Relaxed structures from a DFT study of Cd on Ga's site at the antiphase boundary on (110) in GaAs (F-43m); after sliding sideways from the ideal structure

They can include metastable forms, forms that only their symmetry keeps from distorting, and reference structures, such as a clean host or a free molecule. Many lattices were held, and may come from another functional. Learned potentials proposed many of the starting structures, and made any amorphous part.

A periodic cell with the fault and a point defect at one site (108 As, 1 Cd and 107 Ga atoms, charge -1), relaxed in r2SCAN:
216
Lattice="0 11.3437 0 -12.0318 0 0 0 0 36.1827" pbc="T T T"
As -8.017 4.401 0.94
As -4.021 4.401 0.939
As -8.03 10.092 0.949
As -4.008 10.092 0.949
As -0.003 10.089 0.908
Ga -10.029 2.988 0.976
Ga -6.019 2.98 0.96
Ga -2.009 2.988 0.976
As -0.003 4.407 0.95
Ga -10.032 8.667 0.962
Ga -6.019 8.686 0.957
Ga -2.005 8.667 0.962
Ga -0.003 0.142 2.921
Ga -8.001 5.839 2.926
Ga -4.036 5.84 2.925
Ga -8.031 0.164 2.96
Ga -4.006 0.164 2.961
As -10.034 1.582 2.991
As -6.018 1.575 2.979
As -2.003 1.582 2.99
Ga -0.003 5.828 2.954
As -10.014 7.227 2.954
As -2.024 7.227 2.955
As -6.019 7.28 2.963
As -0.001 10.028 4.836
As -8.001 4.463 4.933
As -4.035 4.464 4.932
Ga -10.035 8.676 4.949
Ga -1.999 8.677 4.949
Ga -6.018 3.024 4.983
Ga -9.996 3.052 4.992
Ga -2.04 3.053 4.991
As -0.002 4.43 4.954
Ga -6.018 8.714 4.984
As -8.035 10.108 4.962
As -4 10.106 4.962
As -6.017 1.49 6.942
As -9.955 1.578 6.948
As -2.079 1.578 6.947
As -10.028 7.173 6.948
As -6.016 7.182 6.948
As -2.006 7.173 6.947
Cd -0.001 0.041 7.03
Ga -8.032 0.078 7.056
Ga -4.002 0.078 7.056
Ga -8.021 5.725 7.051
Ga -4.012 5.724 7.05
Ga -0.001 5.717 7.053
Ga -0.001 4.21 8.943
Ga -8.039 9.884 8.931
Ga -3.993 9.884 8.931
As -6.015 2.757 9.044
Ga -8.011 4.23 8.956
Ga -4.021 4.231 8.956
As -6.016 8.446 9.05
Ga 0 9.836 8.962
As -10.003 2.79 9.062
As -2.03 2.789 9.06
As -10.015 8.394 9.079
As -2.017 8.394 9.078
Ga -10.036 1.231 11.003
Ga -6.015 1.229 11.006
Ga -1.994 1.231 11.002
As 0.001 5.493 11.047
Ga -10.006 6.88 11.023
Ga -6.016 6.928 11.023
Ga -2.025 6.88 11.022
As -8.025 11.168 11.039
As -4.005 11.168 11.038
As -7.995 5.49 11.067
As -4.036 5.491 11.067
As 0.001 11.149 11.06
As -10.025 2.669 13.018
As -6.014 2.653 13.028
As -2.004 2.669 13.018
Ga -12.03 4.088 13.04
As -10.028 8.345 13.019
As -2.001 8.345 13.018
As -6.015 8.36 13.028
Ga -8.026 9.768 13.041
Ga -4.003 9.768 13.04
Ga -8.011 4.076 13.051
Ga -4.017 4.077 13.05
Ga -12.03 9.776 13.061
Ga -6.014 1.243 15.035
Ga -10.026 1.258 15.031
Ga -2.001 1.258 15.031
As -12.029 5.51 15.043
As -8.018 5.508 15.047
As -4.008 5.508 15.046
Ga -10.023 6.929 15.026
Ga -6.014 6.927 15.027
Ga -2.003 6.929 15.025
As -4.003 11.179 15.049
As -12.03 11.183 15.068
As -8.024 11.179 15.05
As -10.023 2.677 17.047
As -6.013 2.672 17.045
As -2.002 2.677 17.047
Ga -12.029 4.096 17.04
Ga -8.017 4.094 17.043
Ga -4.008 4.094 17.043
As -10.025 8.342 17.048
As -6.013 8.345 17.045
As -2.001 8.342 17.047
Ga -8.021 9.761 17.042
Ga -4.005 9.762 17.042
Ga -12.029 9.765 17.055
As -12.029 5.511 19.045
As -8.017 5.511 19.047
As -4.009 5.511 19.046
As -8.019 11.183 19.044
As -4.007 11.183 19.044
Ga -10.023 1.259 19.053
Ga -6.013 1.257 19.052
Ga -2.003 1.259 19.054
Ga -10.023 6.928 19.055
Ga -6.013 6.93 19.053
Ga -2.003 6.929 19.055
As -12.029 11.184 19.053
Ga -12.029 4.094 21.04
Ga -8.018 4.094 21.041
Ga -4.009 4.094 21.041
Ga -12.029 9.767 21.045
Ga -8.019 9.767 21.04
Ga -4.008 9.767 21.04
As -10.024 2.676 21.07
As -6.014 2.675 21.07
As -2.003 2.677 21.07
As -10.024 8.348 21.07
As -6.013 8.349 21.07
As -2.002 8.348 21.07
As -12.03 5.497 23.044
As -8.019 5.496 23.045
As -4.009 5.496 23.045
As -12.03 11.169 23.047
As -8.02 11.168 23.045
As -4.008 11.168 23.045
Ga -10.024 1.237 23.069
Ga -6.014 1.235 23.068
Ga -2.004 1.237 23.069
Ga -10.024 6.908 23.068
Ga -6.014 6.908 23.068
Ga -2.004 6.908 23.068
As -10.025 2.756 25.036
As -6.015 2.755 25.036
As -2.005 2.756 25.036
As -10.026 8.426 25.036
As -6.015 8.427 25.036
As -2.005 8.427 25.036
Ga -8.02 4.213 25.142
Ga -4.011 4.213 25.142
Ga 0.001 4.213 25.142
Ga -8.021 9.884 25.143
Ga -4.01 9.884 25.143
Ga 0.001 9.883 25.141
Ga -8.022 0.039 27.034
Ga -4.01 0.039 27.034
Ga 0 0.039 27.03
Ga -8.021 5.711 27.034
Ga -4.011 5.711 27.034
Ga 0 5.71 27.034
As -10.027 1.496 27.139
As -6.016 1.495 27.139
As -2.005 1.496 27.139
As -10.026 7.167 27.139
As -6.016 7.168 27.139
As -2.006 7.167 27.139
Ga -10.027 3.014 29.109
Ga -6.017 3.012 29.109
Ga -2.007 3.014 29.109
As -8.022 4.425 29.129
As -4.013 4.425 29.129
As -0.002 4.425 29.13
Ga -10.028 8.686 29.107
Ga -6.017 8.687 29.109
Ga -2.007 8.686 29.107
As -8.023 10.098 29.131
As -4.012 10.098 29.131
As -0.001 10.098 29.123
Ga -8.025 0.154 31.137
Ga -4.012 0.155 31.137
Ga -0.002 0.156 31.125
As -10.029 1.575 31.106
As -6.018 1.572 31.106
As -2.008 1.575 31.106
Ga -8.023 5.827 31.134
Ga -4.014 5.827 31.134
Ga -0.003 5.827 31.135
As -10.028 7.243 31.102
As -6.019 7.246 31.105
As -2.008 7.244 31.102
Ga -10.029 2.995 33.125
Ga -6.019 2.989 33.123
Ga -2.009 2.994 33.125
As -8.022 4.41 33.128
As -4.015 4.41 33.128
As -0.003 4.412 33.132
Ga -10.03 8.66 33.12
Ga -6.019 8.663 33.124
Ga -2.008 8.66 33.12
As -8.026 10.079 33.131
As -4.012 10.079 33.131
As -0.003 10.079 33.112
Ga -8.031 0.157 35.133
Ga -4.008 0.157 35.134
Ga -0.004 0.157 35.107
As -10.032 1.579 35.13
As -6.019 1.566 35.125
As -2.007 1.579 35.13
Ga -8.023 5.826 35.134
Ga -4.015 5.827 35.133
Ga -0.003 5.827 35.139
As -10.029 7.245 35.129
As -6.019 7.25 35.132
As -2.009 7.245 35.129

A periodic cell with the fault and a point defect at one site (108 As, 1 Cd and 107 Ga atoms, charge -1), relaxed in r2SCAN:
216
Lattice="0 11.3437 0 -12.0318 0 0 0 0 36.1827" pbc="T T T"
Ga -10.029 2.975 0.94
Ga -5.996 8.677 0.938
Ga -2.03 8.678 0.938
As -8.009 10.062 0.923
As -4.013 10.116 0.936
As -0.016 10.064 0.923
Ga -6.024 3.003 0.974
Ga -2.002 3.003 0.974
As -12.028 4.418 0.958
As -8.029 4.418 0.959
As -4.013 4.417 0.955
Ga -10.029 8.663 0.963
Ga -12.025 0.146 2.914
Ga -8.035 0.145 2.914
As -10.03 1.513 2.871
Ga -4.014 0.184 2.953
As -6.032 1.581 2.981
As -1.996 1.582 2.981
Ga -4.013 5.848 2.957
Ga -7.992 5.864 2.955
Ga -0.033 5.864 2.955
As -10.029 7.25 2.975
As -6.001 7.288 2.956
As -2.025 7.289 2.955
As -7.939 4.513 4.949
As -0.088 4.512 4.949
Cd -10.029 3.008 4.987
Ga -6.021 3.057 4.974
Ga -2.007 3.057 4.974
As -4.014 4.432 4.951
Ga -10.03 8.693 4.978
Ga -6.024 8.708 4.98
Ga -2.004 8.708 4.98
As -12.029 10.115 4.951
As -8.031 10.114 4.951
As -4.014 10.116 4.956
As -6.032 1.503 6.938
As -1.996 1.504 6.938
As -10.03 7.164 6.947
Ga -4.014 0.066 7.048
Ga -8.002 5.728 7.042
Ga -4.013 5.725 7.043
Ga -0.026 5.728 7.042
As -6.012 7.192 6.968
As -2.015 7.192 6.968
Ga -8.024 0.019 7.081
Ga -0.003 0.019 7.081
As -10.029 1.43 7.055
Ga -12.023 4.208 8.929
Ga -8.036 4.209 8.93
Ga -4.014 4.21 8.932
Ga -4.013 9.91 8.95
As -6.023 2.758 9.046
As -2.005 2.758 9.046
As -10.029 8.427 9.05
Ga -7.998 9.857 8.952
Ga -0.028 9.857 8.952
As -10.03 2.739 9.101
As -5.99 8.428 9.081
As -2.036 8.428 9.081
Ga -6.023 1.239 11.012
Ga -2.002 1.24 11.013
As -8.023 5.493 11.041
As -0.003 5.493 11.039
Ga -10.029 6.905 11.01
Ga -6.01 6.893 11.024
Ga -2.017 6.893 11.024
As -8.026 11.166 11.046
As 0 11.167 11.046
Ga -10.029 1.241 11.051
As -4.013 5.476 11.05
As -4.012 11.183 11.055
As -6.022 2.673 13.024
As -2.001 2.673 13.025
Ga -8.024 4.096 13.044
Ga -4.012 4.081 13.048
Ga 0 4.097 13.044
As -10.028 8.347 13.018
As -6.016 8.344 13.024
As -2.008 8.344 13.024
Ga -8.021 9.764 13.042
Ga -4.012 9.765 13.043
Ga -0.003 9.765 13.042
As -10.028 2.677 13.051
Ga -10.027 1.256 15.049
Ga -6.019 1.254 15.03
Ga -2.003 1.254 15.031
As -8.021 5.513 15.048
As -4.011 5.508 15.046
As -0.001 5.514 15.048
Ga -10.027 6.931 15.029
Ga -6.015 6.928 15.033
Ga -2.007 6.929 15.033
As -8.023 11.179 15.049
As -4.01 11.182 15.047
As 0.001 11.179 15.05
As -6.016 2.674 17.044
As -2.004 2.673 17.046
Ga -8.021 4.094 17.043
Ga -4.01 4.092 17.042
Ga 0 4.094 17.043
As -10.026 8.345 17.047
As -6.014 8.346 17.047
As -2.006 8.346 17.049
Ga -8.02 9.763 17.044
Ga -4.009 9.766 17.043
Ga 0 9.763 17.044
As -10.026 2.675 17.058
As -8.019 5.511 19.045
As -4.009 5.509 19.044
As 0.001 5.511 19.045
As -12.03 11.182 19.046
As -8.019 11.182 19.045
As -4.009 11.184 19.044
Ga -10.025 1.257 19.061
Ga -6.015 1.258 19.053
Ga -2.003 1.257 19.054
Ga -10.025 6.928 19.054
Ga -6.013 6.929 19.054
Ga -2.005 6.928 19.055
Ga -12.03 4.093 21.041
Ga -8.019 4.093 21.041
Ga -4.009 4.092 21.041
Ga -12.03 9.764 21.041
Ga -8.019 9.764 21.04
Ga -4.009 9.765 21.04
As -10.024 2.675 21.073
As -6.014 2.674 21.069
As -2.003 2.674 21.069
As -10.024 8.346 21.069
As -6.013 8.346 21.069
As -2.004 8.346 21.069
As -12.03 5.495 23.044
As -8.019 5.495 23.044
As -4.008 5.493 23.044
As -12.029 11.165 23.044
As -8.019 11.165 23.044
As -4.008 11.166 23.044
Ga -10.024 1.233 23.069
Ga -6.014 1.233 23.067
Ga -2.003 1.233 23.068
Ga -10.024 6.906 23.068
Ga -6.013 6.906 23.068
Ga -2.004 6.906 23.068
As -10.024 2.753 25.032
As -6.014 2.752 25.034
As -2.004 2.752 25.034
As -10.024 8.424 25.035
As -6.013 8.424 25.034
As -2.004 8.424 25.034
Ga -12.03 4.209 25.141
Ga -8.019 4.209 25.141
Ga -4.009 4.209 25.142
Ga -12.03 9.88 25.141
Ga -8.019 9.881 25.142
Ga -4.009 9.882 25.142
Ga -8.02 0.036 27.033
Ga -4.009 0.036 27.034
Ga 0.001 0.036 27.032
Ga -8.02 5.707 27.034
Ga -4.009 5.706 27.034
Ga 0.001 5.707 27.033
As -10.025 1.493 27.133
As -6.015 1.493 27.137
As -2.004 1.492 27.137
As -10.025 7.163 27.137
As -6.014 7.163 27.136
As -2.005 7.163 27.136
Ga -10.026 3.013 29.099
Ga -6.016 3.011 29.108
Ga -2.004 3.011 29.108
As -8.021 4.424 29.129
As -4.01 4.422 29.129
As 0 4.424 29.129
Ga -10.026 8.683 29.107
Ga -6.014 8.683 29.106
Ga -2.006 8.683 29.105
As -8.02 10.093 29.126
As -4.01 10.096 29.129
As 0 10.093 29.126
Ga -8.022 0.151 31.131
Ga -4.011 0.154 31.135
Ga -0.001 0.152 31.131
As -10.027 1.569 31.087
As -6.018 1.571 31.104
As -2.005 1.571 31.104
Ga -8.021 5.829 31.135
Ga -4.011 5.825 31.135
Ga -0.001 5.829 31.134
As -10.027 7.246 31.104
As -6.014 7.245 31.101
As -2.007 7.245 31.101
Ga -10.028 2.993 33.097
Ga -6.022 2.993 33.12
Ga -2.001 2.994 33.12
As -8.023 4.413 33.127
As -4.012 4.403 33.126
As 0.001 4.414 33.127
Ga -10.028 8.663 33.124
Ga -6.015 8.663 33.12
Ga -2.009 8.664 33.119
As -8.021 10.08 33.127
As -4.012 10.086 33.132
As -0.002 10.081 33.126
Ga -8.025 0.16 35.129
Ga -4.012 0.179 35.127
Ga 0 0.161 35.129
As -10.028 1.582 35.093
As -6.023 1.587 35.131
As -2.002 1.588 35.131
Ga -8.023 5.824 35.142
Ga -4.012 5.818 35.131
Ga -0.002 5.825 35.142
As -10.028 7.243 35.128
As -6.011 7.239 35.12
As -2.013 7.241 35.12

A periodic cell with the fault and a point defect at one site (108 As, 1 Cd and 107 Ga atoms, charge -1), relaxed in r2SCAN:
216
Lattice="0 11.3437 0 -12.0318 0 0 0 0 36.1827" pbc="T T T"
As -0.002 10.009 0.846
As -8.006 4.447 0.933
As -4.028 4.447 0.933
Ga -10.034 8.653 0.927
Ga -2 8.653 0.927
Ga -10 3.023 0.975
Ga -6.017 3.01 0.968
Ga -2.034 3.023 0.975
As -0.001 4.414 0.951
Ga -6.017 8.696 0.962
As -8.035 10.093 0.957
As -3.999 10.093 0.957
Cd -0.001 0.151 2.944
Ga -0.002 5.84 2.948
Ga -8.024 5.855 2.947
Ga -4.011 5.855 2.947
Ga -8.026 0.201 2.951
Ga -4.009 0.201 2.951
As -6.017 1.582 2.977
As -9.947 1.658 2.979
As -2.087 1.658 2.979
As -10.032 7.263 2.973
As -6.017 7.272 2.974
As -2.003 7.264 2.974
As -0.002 4.429 4.95
As -8.037 10.106 4.944
As -3.998 10.106 4.945
Ga -9.996 3.05 4.965
Ga -6.017 3.032 4.97
Ga -2.039 3.05 4.964
As -8.003 4.468 4.969
As -4.031 4.468 4.969
Ga -10.037 8.672 5.01
Ga -6.017 8.718 4.974
Ga -1.997 8.672 5.01
As -0.002 10.028 5.061
As -10.033 1.504 6.936
As -6.017 1.496 6.94
As -2.001 1.505 6.935
Ga -8.03 0.047 7.037
Ga -4.003 0.047 7.037
Ga -0.001 5.707 7.045
As -10.009 7.141 6.971
As -2.025 7.141 6.97
As -6.017 7.198 6.961
Ga -0.001 0.031 7.08
Ga -7.995 5.718 7.073
Ga -4.039 5.718 7.073
Ga -8.011 4.2 8.946
Ga -4.022 4.2 8.946
Ga -0.001 4.207 8.935
Ga -8.028 9.895 8.938
Ga -4.006 9.895 8.937
As -10.024 2.754 9.047
As -2.008 2.753 9.047
Ga -0.001 9.899 8.974
As -6.017 2.736 9.058
As -10.028 8.43 9.056
As -6.017 8.449 9.064
As -2.005 8.43 9.055
Ga -10.028 1.24 11.015
Ga -6.016 1.224 11.019
Ga -2.005 1.24 11.015
As -8.02 5.497 11.044
As -4.012 5.497 11.044
As 0 5.497 11.038
Ga -10.026 6.91 11.014
Ga -6.016 6.911 11.014
Ga -2.006 6.91 11.014
As -8.027 11.167 11.048
As -4.005 11.167 11.048
As 0 11.171 11.075
As -10.027 2.68 13.021
As -6.016 2.675 13.019
As -2.005 2.68 13.021
Ga -8.02 4.096 13.043
Ga -4.012 4.096 13.043
Ga 0 4.099 13.04
As -10.028 8.344 13.025
As -6.016 8.347 13.022
As -2.004 8.345 13.025
Ga -8.023 9.763 13.044
Ga -4.008 9.763 13.044
Ga 0 9.765 13.062
Ga -10.026 1.26 15.03
Ga -6.016 1.257 15.028
Ga -2.005 1.26 15.03
As -8.02 5.511 15.047
As -4.011 5.511 15.047
As 0 5.511 15.047
Ga -10.026 6.928 15.033
Ga -6.016 6.929 15.031
Ga -2.005 6.928 15.033
As -8.022 11.183 15.045
As -4.009 11.183 15.045
As 0 11.186 15.058
As -10.025 2.674 17.046
As -6.015 2.673 17.044
As -2.005 2.674 17.046
Ga -8.02 4.093 17.043
Ga -4.011 4.093 17.043
Ga 0.001 4.093 17.042
As -10.026 8.346 17.047
As -6.015 8.347 17.044
As -2.005 8.346 17.047
Ga -8.022 9.766 17.042
Ga -4.009 9.766 17.042
Ga 0.001 9.765 17.048
As -8.02 5.51 19.043
As -4.011 5.51 19.043
As 0.001 5.51 19.043
As -8.021 11.182 19.043
As -4.01 11.182 19.043
As 0.001 11.183 19.047
Ga -10.026 1.256 19.054
Ga -6.015 1.256 19.052
Ga -2.005 1.257 19.054
Ga -10.025 6.927 19.054
Ga -6.015 6.929 19.052
Ga -2.005 6.927 19.054
Ga -8.019 4.091 21.04
Ga -4.011 4.091 21.04
Ga 0.001 4.092 21.039
Ga -8.02 9.763 21.04
Ga -4.01 9.763 21.04
Ga 0.001 9.762 21.04
As -10.025 2.674 21.068
As -6.015 2.672 21.067
As -2.005 2.674 21.068
As -10.026 8.344 21.068
As -6.015 8.345 21.068
As -2.005 8.344 21.068
As -8.02 5.491 23.042
As -4.01 5.491 23.042
As 0.001 5.491 23.042
As -8.021 11.163 23.042
As -4.009 11.163 23.042
As 0.001 11.164 23.039
Ga -10.025 1.232 23.067
Ga -6.015 1.23 23.067
Ga -2.005 1.232 23.067
Ga -10.025 6.903 23.067
Ga -6.015 6.903 23.067
Ga -2.005 6.903 23.067
As -10.025 2.75 25.033
As -6.015 2.747 25.033
As -2.005 2.749 25.033
As -10.025 8.421 25.032
As -6.015 8.422 25.033
As -2.004 8.421 25.032
Ga -8.019 4.206 25.141
Ga -4.011 4.206 25.141
Ga 0.001 4.205 25.141
Ga -8.02 9.879 25.142
Ga -4.009 9.879 25.142
Ga 0.001 9.879 25.135
Ga -8.021 0.032 27.035
Ga -4.009 0.033 27.035
Ga 0.001 0.034 27.023
Ga -8.019 5.704 27.032
Ga -4.01 5.705 27.032
Ga 0.001 5.704 27.033
As -10.026 1.49 27.137
As -6.015 1.488 27.137
As -2.004 1.491 27.137
As -10.025 7.16 27.134
As -6.015 7.162 27.136
As -2.004 7.16 27.134
Ga -10.025 3.011 29.109
Ga -6.015 3.007 29.108
Ga -2.005 3.011 29.109
As -8.019 4.421 29.126
As -4.011 4.421 29.126
As 0.001 4.422 29.128
Ga -10.026 8.678 29.105
Ga -6.015 8.68 29.108
Ga -2.004 8.678 29.105
As -8.022 10.09 29.128
As -4.008 10.091 29.128
As 0.001 10.09 29.11
Ga -8.026 0.152 31.134
Ga -4.005 0.152 31.134
Ga 0 0.152 31.11
As -10.027 1.573 31.103
As -6.015 1.561 31.098
As -2.003 1.573 31.103
Ga -8.02 5.822 31.134
Ga -4.011 5.822 31.134
Ga 0 5.822 31.138
As -10.025 7.24 31.101
As -6.015 7.244 31.105
As -2.006 7.24 31.1
Ga -10.027 2.985 33.133
Ga -6.016 2.977 33.117
Ga -2.005 2.984 33.133
As -8.015 4.397 33.122
As -4.017 4.397 33.122
As 0 4.404 33.131
Ga -10.029 8.664 33.117
Ga -6.016 8.681 33.115
Ga -2.003 8.664 33.118
As -8.026 10.089 33.132
As -4.006 10.089 33.132
As 0 10.085 33.094
Ga -0.001 0.133 35.113
Ga -8.028 0.164 35.143
Ga -4.005 0.164 35.143
As -10.034 1.579 35.144
As -6.017 1.578 35.137
As -1.999 1.579 35.145
Ga -8 5.836 35.11
Ga -4.033 5.836 35.11
Ga -0.001 5.827 35.135
As -10.011 7.225 35.107
As -2.023 7.224 35.107
As -6.017 7.276 35.12

A periodic cell with the fault and a point defect at one site (108 As, 1 Cd and 107 Ga atoms, charge -1), relaxed in r2SCAN:
216
Lattice="0 11.3437 0 -12.0318 0 0 0 0 36.1827" pbc="T T T"
As -4.014 4.418 0.949
As -0.081 4.492 0.95
As -4.015 10.108 0.95
Cd -10.029 2.977 0.978
Ga -6.023 3.037 0.962
Ga -2.005 3.038 0.962
As -7.946 4.493 0.95
Ga -10.031 8.677 0.962
Ga -6.021 8.691 0.961
Ga -2.009 8.691 0.961
As -8.03 10.101 0.95
As -0.001 10.102 0.951
Ga -4.015 0.185 2.949
Ga -4.014 5.845 2.94
Ga -7.994 5.862 2.936
Ga -0.033 5.862 2.936
Ga -8.03 0.141 2.986
Ga -0.001 0.141 2.987
As -6.032 1.584 2.97
As -1.998 1.585 2.97
As -10.03 7.25 2.974
As -6.001 7.284 2.992
As -2.026 7.284 2.992
As -10.031 1.496 3.101
As -8.028 4.436 4.94
As -4.014 4.431 4.946
As 0 4.436 4.94
Ga -10.03 3.007 4.995
Ga -6.025 3.024 4.966
Ga -2.003 3.024 4.966
Ga -10.03 8.683 4.974
Ga -5.996 8.69 5.001
Ga -2.031 8.69 5
As -8.006 10.071 4.979
As -4.014 10.125 4.965
As -0.022 10.071 4.979
As -6.021 1.503 6.947
As -2.004 1.503 6.947
As -10.029 7.16 6.948
As -10.028 1.51 6.975
Ga -8.024 5.702 7.041
Ga -0.002 5.701 7.042
As -6.011 7.154 6.958
As -2.015 7.153 6.958
Ga -12.03 0.044 7.051
Ga -8.027 0.044 7.051
Ga -4.012 0.056 7.055
Ga -4.013 5.694 7.052
Ga -12.029 4.21 8.944
Ga -8.026 4.211 8.943
Ga -4.012 4.199 8.944
Ga -8.022 9.884 8.94
Ga -4.011 9.885 8.939
Ga -0.001 9.884 8.94
As -10.027 8.425 9.049
As -10.027 2.752 9.082
As -6.022 2.752 9.057
As -2.002 2.752 9.057
As -6.015 8.425 9.054
As -2.007 8.425 9.054
Ga -10.026 1.231 11.032
Ga -6.017 1.23 11.016
Ga -2.002 1.231 11.016
As -8.02 5.497 11.044
As -4.01 5.493 11.042
As 0 5.498 11.044
Ga -10.026 6.909 11.014
Ga -6.014 6.907 11.017
Ga -2.006 6.908 11.017
As -12.03 11.162 11.048
As -8.021 11.161 11.048
As -4.01 11.165 11.045
As -10.025 2.675 13.03
As -6.014 2.673 13.019
As -2.003 2.674 13.02
Ga -12.03 4.094 13.043
Ga -8.019 4.093 13.043
Ga -4.009 4.092 13.042
As -10.025 8.345 13.022
As -6.013 8.345 13.022
As -2.004 8.345 13.023
Ga -12.03 9.762 13.047
Ga -8.019 9.762 13.047
Ga -4.009 9.764 13.045
Ga -10.024 1.258 15.037
Ga -6.014 1.257 15.03
Ga -2.002 1.258 15.031
As -12.029 5.51 15.046
As -8.018 5.51 15.045
As -4.007 5.509 15.045
Ga -10.024 6.928 15.032
Ga -6.012 6.927 15.032
Ga -2.003 6.928 15.033
As -12.029 11.182 15.046
As -8.019 11.182 15.046
As -4.007 11.183 15.045
As -10.023 2.675 17.047
As -6.012 2.674 17.043
As -2.001 2.674 17.045
Ga -12.028 4.093 17.043
Ga -8.018 4.093 17.043
Ga -4.007 4.092 17.043
As -10.023 8.346 17.044
As -6.012 8.346 17.043
As -2.002 8.346 17.044
Ga -12.029 9.765 17.043
Ga -8.018 9.765 17.043
Ga -4.007 9.766 17.042
As -12.028 5.511 19.043
As -8.017 5.511 19.042
As -4.007 5.51 19.042
As -12.028 11.181 19.043
As -8.017 11.182 19.042
As -4.007 11.183 19.042
Ga -10.023 1.256 19.055
Ga -6.013 1.257 19.053
Ga -2.001 1.256 19.054
Ga -10.023 6.929 19.054
Ga -6.012 6.929 19.053
Ga -2.002 6.928 19.054
Ga -12.029 4.092 21.04
Ga -8.018 4.093 21.04
Ga -4.008 4.092 21.04
Ga -12.029 9.763 21.04
Ga -8.018 9.764 21.04
Ga -4.008 9.765 21.04
As -10.023 2.675 21.065
As -6.013 2.674 21.066
As -2.002 2.674 21.067
As -10.023 8.346 21.067
As -6.012 8.346 21.066
As -2.003 8.346 21.066
As -12.03 5.494 23.041
As -8.018 5.493 23.042
As -4.008 5.492 23.042
As -12.029 11.165 23.041
As -8.019 11.165 23.041
As -4.008 11.166 23.042
Ga -10.024 1.233 23.063
Ga -6.014 1.233 23.068
Ga -2.003 1.233 23.068
Ga -10.024 6.905 23.068
Ga -6.013 6.904 23.067
Ga -2.004 6.905 23.067
As -10.025 2.753 25.023
As -6.015 2.751 25.033
As -2.004 2.751 25.033
As -10.025 8.423 25.032
As -6.014 8.423 25.03
As -2.005 8.424 25.031
Ga -12.03 4.209 25.141
Ga -8.02 4.209 25.142
Ga -4.01 4.208 25.143
Ga -8.02 9.879 25.141
Ga -4.01 9.881 25.142
Ga 0.001 9.879 25.14
Ga -8.021 0.034 27.032
Ga -4.01 0.035 27.035
Ga 0 0.034 27.032
Ga -8.021 5.709 27.035
Ga -4.011 5.707 27.035
Ga 0 5.709 27.034
As -10.027 1.492 27.123
As -6.017 1.49 27.136
As -2.004 1.491 27.136
As -10.027 7.165 27.136
As -6.015 7.164 27.134
As -2.006 7.164 27.134
Ga -10.028 3.013 29.086
Ga -6.022 3.012 29.107
Ga -2.002 3.013 29.107
As -8.024 4.426 29.127
As -4.012 4.416 29.124
As 0 4.427 29.127
Ga -10.028 8.683 29.111
Ga -6.016 8.683 29.107
Ga -2.008 8.683 29.107
As -8.021 10.094 29.125
As -4.012 10.099 29.13
As -0.003 10.094 29.125
Ga -8.026 0.157 31.132
Ga -4.013 0.175 31.129
Ga -0.001 0.158 31.131
As -10.029 1.577 31.069
As -6.024 1.583 31.107
As -2.003 1.583 31.107
Ga -8.024 5.822 31.145
Ga -4.013 5.815 31.131
Ga -0.003 5.823 31.144
As -10.029 7.241 31.104
As -6.012 7.235 31.095
As -2.014 7.236 31.095
Ga -10.031 2.972 33.102
Ga -6.026 3.002 33.133
Ga -2.003 3.003 33.132
As -12.029 4.417 33.142
As -8.032 4.416 33.143
As -4.015 4.415 33.138
Ga -10.031 8.662 33.124
Ga -5.999 8.673 33.098
Ga -2.03 8.674 33.098
As -8.01 10.06 33.108
As -4.015 10.112 33.121
As -0.019 10.062 33.108
As -10.031 1.509 35.03
Ga -12.028 0.146 35.099
Ga -8.034 0.145 35.099
Ga -4.015 0.188 35.134
As -6.033 1.585 35.139
As -1.998 1.586 35.139
Ga -4.015 5.847 35.139
Ga -7.997 5.859 35.143
Ga -0.033 5.86 35.143
As -10.031 7.251 35.134
As -6.004 7.285 35.115
As -2.026 7.285 35.115
